Relaxed structures from a DFT study of Ni(CH3N(CH3)CH2C(CH3)O) adsorbed on Si-terminated NiSi2(111)

They can include metastable forms and reference structures, such as a clean host or a free molecule. Learned potentials proposed many of the starting structures, and made any amorphous part.

A slab (C5H11NNi37OSi72), relaxed in rev-vdW-DF2 with the first 54 atoms held:
127
Lattice="11.5344 0 0 -5.7672 9.9891 0 0 0 27.5" pbc="T T F"
Si 0 2.22 6
Si 3.845 2.22 6
Si 7.69 2.22 6
Si -1.922 5.55 6
Si 1.922 5.55 6
Si 5.767 5.55 6
Si -3.845 8.879 6
Si 0 8.879 6
Si 3.845 8.879 6
Ni 1.922 1.11 6.785
Ni 5.767 1.11 6.785
Ni 9.612 1.11 6.785
Ni 0 4.44 6.785
Ni 3.845 4.44 6.785
Ni 7.69 4.44 6.785
Ni -1.922 7.769 6.785
Ni 1.922 7.769 6.785
Ni 5.767 7.769 6.785
Si 0 0 7.57
Si 3.845 0 7.57
Si 7.69 0 7.57
Si -1.922 3.33 7.57
Si 1.922 3.33 7.57
Si 5.767 3.33 7.57
Si -3.845 6.659 7.57
Si 0 6.659 7.57
Si 3.845 6.659 7.57
Si 1.922 1.11 9.139
Si 5.767 1.11 9.139
Si 9.612 1.11 9.139
Si 0 4.44 9.139
Si 3.845 4.44 9.139
Si 7.69 4.44 9.139
Si -1.922 7.769 9.139
Si 1.922 7.769 9.139
Si 5.767 7.769 9.139
Ni 0 0 9.924
Ni 3.845 0 9.924
Ni 7.69 0 9.924
Ni -1.922 3.33 9.924
Ni 1.922 3.33 9.924
Ni 5.767 3.33 9.924
Ni -3.845 6.659 9.924
Ni 0 6.659 9.924
Ni 3.845 6.659 9.924
Si 0 2.22 10.709
Si 3.845 2.22 10.709
Si 7.69 2.22 10.709
Si -1.922 5.55 10.709
Si 1.922 5.55 10.709
Si 5.767 5.55 10.709
Si -3.845 8.879 10.709
Si 0 8.879 10.709
Si 3.845 8.879 10.709
Si -1.885 3.306 12.287
Si 1.95 3.308 12.281
Si 5.8 3.318 12.281
Si -3.817 6.641 12.281
Si 0.029 6.623 12.259
Si 3.882 6.639 12.279
Si -5.738 9.974 12.28
Si -1.911 9.981 12.264
Si 1.964 9.977 12.269
Ni 0.021 8.851 12.976
Ni 0.042 2.192 13.103
Ni 3.878 2.203 13.066
Ni 7.725 2.198 13.065
Ni -1.887 5.532 13.068
Ni 1.953 5.532 13.065
Ni 5.803 5.535 13.069
Ni -3.816 8.862 13.063
Ni 3.878 8.859 13.059
Si 1.975 1.081 13.913
Si 5.804 1.089 13.852
Si 9.639 1.08 13.894
Si 0.036 4.42 13.886
Si 3.88 4.421 13.857
Si 7.726 4.416 13.86
Si -1.895 7.754 13.864
Si 1.962 7.757 13.851
Si 5.803 7.758 13.87
Si 0.061 8.869 15.221
Si 1.971 5.536 15.448
Si 0.067 2.174 15.491
Si 3.905 2.184 15.47
Si 7.747 2.174 15.481
Si -1.859 5.533 15.458
Si 5.826 5.516 15.455
Si -3.791 8.861 15.467
Si 3.908 8.86 15.468
Ni 5.82 1.086 16.135
Ni 1.998 7.755 16.14
Ni 2.009 1.062 16.246
Ni 9.669 1.069 16.207
Ni 0.054 4.412 16.214
Ni 3.894 4.418 16.157
Ni 7.756 4.412 16.156
Ni 5.827 7.736 16.168
Ni -1.883 7.757 16.16
Si -1.882 3.29 16.907
Si 1.985 3.312 16.874
Si 5.825 3.297 16.909
Si -3.786 6.633 16.895
Si 3.893 6.643 16.895
Si -5.712 9.946 16.939
Si 0.062 6.593 16.967
Si 3.936 0.04 17.188
Si 7.767 0.03 17.198
Ni 0.048 8.789 17.408
O 7.683 0.226 18.872
C 0.65 9.494 19.164
N 3.975 0.358 19.275
H 5.715 1.527 19.271
H 3.615 2.445 19.255
H 2.153 1.424 19.41
H -1.834 8.245 19.522
H -3.431 9.043 19.564
C 5.417 0.549 19.675
C 3.199 1.54 19.72
H 1.744 7.729 19.77
C -2.381 9.125 19.879
C 1 8.425 20.183
H 0.119 7.843 20.491
H 5.433 0.614 20.782
H 3.254 1.634 20.817
H -2.328 9.191 20.978
H 1.437 8.898 21.085

A slab (C5H11NNi37OSi72), relaxed in rev-vdW-DF2 with the first 54 atoms held:
127
Lattice="11.5344 0 0 -5.7672 9.9891 0 0 0 27.5" pbc="T T F"
Si 0 2.22 6
Si 3.845 2.22 6
Si 7.69 2.22 6
Si -1.922 5.55 6
Si 1.922 5.55 6
Si 5.767 5.55 6
Si -3.845 8.879 6
Si 0 8.879 6
Si 3.845 8.879 6
Ni 1.922 1.11 6.785
Ni 5.767 1.11 6.785
Ni 9.612 1.11 6.785
Ni 0 4.44 6.785
Ni 3.845 4.44 6.785
Ni 7.69 4.44 6.785
Ni -1.922 7.769 6.785
Ni 1.922 7.769 6.785
Ni 5.767 7.769 6.785
Si 0 0 7.57
Si 3.845 0 7.57
Si 7.69 0 7.57
Si -1.922 3.33 7.57
Si 1.922 3.33 7.57
Si 5.767 3.33 7.57
Si -3.845 6.659 7.57
Si 0 6.659 7.57
Si 3.845 6.659 7.57
Si 1.922 1.11 9.139
Si 5.767 1.11 9.139
Si 9.612 1.11 9.139
Si 0 4.44 9.139
Si 3.845 4.44 9.139
Si 7.69 4.44 9.139
Si -1.922 7.769 9.139
Si 1.922 7.769 9.139
Si 5.767 7.769 9.139
Ni 0 0 9.924
Ni 3.845 0 9.924
Ni 7.69 0 9.924
Ni -1.922 3.33 9.924
Ni 1.922 3.33 9.924
Ni 5.767 3.33 9.924
Ni -3.845 6.659 9.924
Ni 0 6.659 9.924
Ni 3.845 6.659 9.924
Si 0 2.22 10.709
Si 3.845 2.22 10.709
Si 7.69 2.22 10.709
Si -1.922 5.55 10.709
Si 1.922 5.55 10.709
Si 5.767 5.55 10.709
Si -3.845 8.879 10.709
Si 0 8.879 10.709
Si 3.845 8.879 10.709
Si 0.05 0.005 12.268
Si -1.89 3.319 12.278
Si 1.94 3.296 12.276
Si 5.788 3.309 12.284
Si -3.808 6.639 12.283
Si 0.022 6.63 12.276
Si 3.878 6.63 12.272
Si -1.899 9.971 12.275
Si 1.949 9.986 12.268
Ni 1.948 5.504 13.044
Ni 0.021 8.862 13.044
Ni 3.902 8.883 12.983
Ni 0.019 2.208 13.117
Ni 3.862 2.188 13.077
Ni 7.723 2.208 13.052
Ni -1.886 5.528 13.082
Ni 5.802 5.533 13.067
Ni -3.81 8.865 13.08
Si 1.971 7.753 13.725
Si 1.944 1.089 13.912
Si 5.808 1.093 13.853
Si 9.626 1.099 13.904
Si 0.028 4.428 13.922
Si 3.878 4.406 13.856
Si 7.734 4.409 13.873
Si -1.887 7.746 13.87
Si 5.804 7.759 13.85
Si 3.926 8.883 15.272
Si 1.966 5.476 15.435
Si 5.828 5.506 15.441
Si 0.071 8.82 15.415
Si 0.036 2.207 15.52
Si 3.886 2.152 15.464
Si 7.743 2.177 15.468
Si -1.868 5.519 15.499
Si -3.779 8.851 15.476
Ni 2.048 7.698 15.939
Ni 1.945 1.069 16.242
Ni 5.835 1.062 16.151
Ni 9.657 1.084 16.214
Ni 3.903 4.358 16.168
Ni 7.734 4.409 16.173
Ni -1.831 7.732 16.177
Ni 5.833 7.746 16.154
Ni 0.05 4.459 16.265
Si 3.901 6.584 16.753
Si -1.886 3.307 16.941
Si 1.965 3.31 16.931
Si 5.83 3.268 16.895
Si -3.771 6.636 16.911
Si -1.862 9.941 16.909
Si 0.191 6.762 17.041
Si 5.782 9.944 17.005
Si 1.664 9.68 17.198
Ni 3.762 8.787 17.517
O 0.731 9.071 18.513
C 0.694 7.679 18.828
H 2.382 6.264 18.942
H 4.589 6.492 19.37
H -1.398 7.789 19.386
C 2.043 7.182 19.453
N 3.217 8.12 19.465
C -0.442 7.463 19.819
C 4.374 7.361 20.007
H 5.256 8.013 20.019
H -0.526 6.396 20.079
H 2.108 9.834 20.077
C 2.982 9.258 20.393
H 3.87 9.904 20.386
H 1.849 6.907 20.509
H -0.258 8.039 20.742
H 4.156 7.012 21.034
H 2.816 8.878 21.42

A slab (C5H11NNi37OSi72), relaxed in rev-vdW-DF2 with the first 54 atoms held:
127
Lattice="11.5344 0 0 -5.7672 9.9891 0 0 0 27.5" pbc="T T F"
Si 0 2.22 6
Si 3.845 2.22 6
Si 7.69 2.22 6
Si -1.922 5.55 6
Si 1.922 5.55 6
Si 5.767 5.55 6
Si -3.845 8.879 6
Si 0 8.879 6
Si 3.845 8.879 6
Ni 1.922 1.11 6.785
Ni 5.767 1.11 6.785
Ni 9.612 1.11 6.785
Ni 0 4.44 6.785
Ni 3.845 4.44 6.785
Ni 7.69 4.44 6.785
Ni -1.922 7.769 6.785
Ni 1.922 7.769 6.785
Ni 5.767 7.769 6.785
Si 0 0 7.57
Si 3.845 0 7.57
Si 7.69 0 7.57
Si -1.922 3.33 7.57
Si 1.922 3.33 7.57
Si 5.767 3.33 7.57
Si -3.845 6.659 7.57
Si 0 6.659 7.57
Si 3.845 6.659 7.57
Si 1.922 1.11 9.139
Si 5.767 1.11 9.139
Si 9.612 1.11 9.139
Si 0 4.44 9.139
Si 3.845 4.44 9.139
Si 7.69 4.44 9.139
Si -1.922 7.769 9.139
Si 1.922 7.769 9.139
Si 5.767 7.769 9.139
Ni 0 0 9.924
Ni 3.845 0 9.924
Ni 7.69 0 9.924
Ni -1.922 3.33 9.924
Ni 1.922 3.33 9.924
Ni 5.767 3.33 9.924
Ni -3.845 6.659 9.924
Ni 0 6.659 9.924
Ni 3.845 6.659 9.924
Si 0 2.22 10.709
Si 3.845 2.22 10.709
Si 7.69 2.22 10.709
Si -1.922 5.55 10.709
Si 1.922 5.55 10.709
Si 5.767 5.55 10.709
Si -3.845 8.879 10.709
Si 0 8.879 10.709
Si 3.845 8.879 10.709
Si -1.903 3.308 12.277
Si 1.946 3.307 12.282
Si 5.798 3.316 12.277
Si -3.819 6.636 12.28
Si 0.036 6.627 12.265
Si 3.883 6.638 12.279
Si -5.737 9.972 12.28
Si -1.898 9.981 12.272
Si 1.977 9.987 12.266
Ni 0.058 8.87 12.982
Ni 0.014 2.2 13.075
Ni 3.88 2.201 13.062
Ni 7.713 2.204 13.1
Ni -1.885 5.522 13.058
Ni 1.955 5.525 13.064
Ni 5.801 5.529 13.066
Ni -3.812 8.86 13.06
Ni 3.886 8.859 13.079
Si 1.954 1.093 13.841
Si 1.964 7.746 13.833
Si -1.872 7.756 13.778
Si 5.789 1.087 13.873
Si 9.632 1.086 13.895
Si 0.034 4.414 13.875
Si 3.887 4.418 13.859
Si 7.723 4.431 13.892
Si 5.813 7.743 13.883
Si 0.062 8.851 15.256
Si 1.967 5.498 15.443
Si 0.001 2.177 15.456
Si 3.879 2.189 15.469
Si 7.699 2.19 15.497
Si -1.863 5.504 15.451
Si 5.811 5.508 15.466
Si 3.905 8.841 15.471
Si -3.783 8.862 15.466
Ni -1.839 7.738 16.026
Ni 1.931 1.095 16.122
Ni 1.975 7.729 16.133
Ni 5.772 1.053 16.183
Ni 9.611 1.06 16.225
Ni 0.041 4.378 16.206
Ni 3.885 4.408 16.166
Ni 7.741 4.443 16.212
Ni 5.852 7.728 16.2
Si -1.895 3.289 16.91
Si 1.975 3.279 16.902
Si 5.801 3.294 16.938
Si 0.075 6.562 16.894
Si 3.909 6.625 16.898
Si -5.728 9.963 16.902
Si -3.692 6.713 16.963
Si 1.938 9.938 17.001
Si -1.964 9.952 17.033
Ni 0.004 8.721 17.519
O -2.338 9.784 18.674
N -3.31 7.016 19.088
C -1.315 8.829 19.067
H -2.733 4.972 19.256
H 6.171 7.49 19.318
H -4.261 8.906 19.284
H 7.05 5.273 19.39
H -1.249 6.681 19.399
C -1.958 7.504 19.566
C -4.391 7.881 19.642
C 8.043 5.653 19.663
H 5.743 0.371 19.898
C -0.506 9.425 20.211
H 0.274 8.729 20.555
H -2.092 7.596 20.665
H -4.329 7.864 20.743
H 8.132 5.702 20.761
H -1.178 9.649 21.065
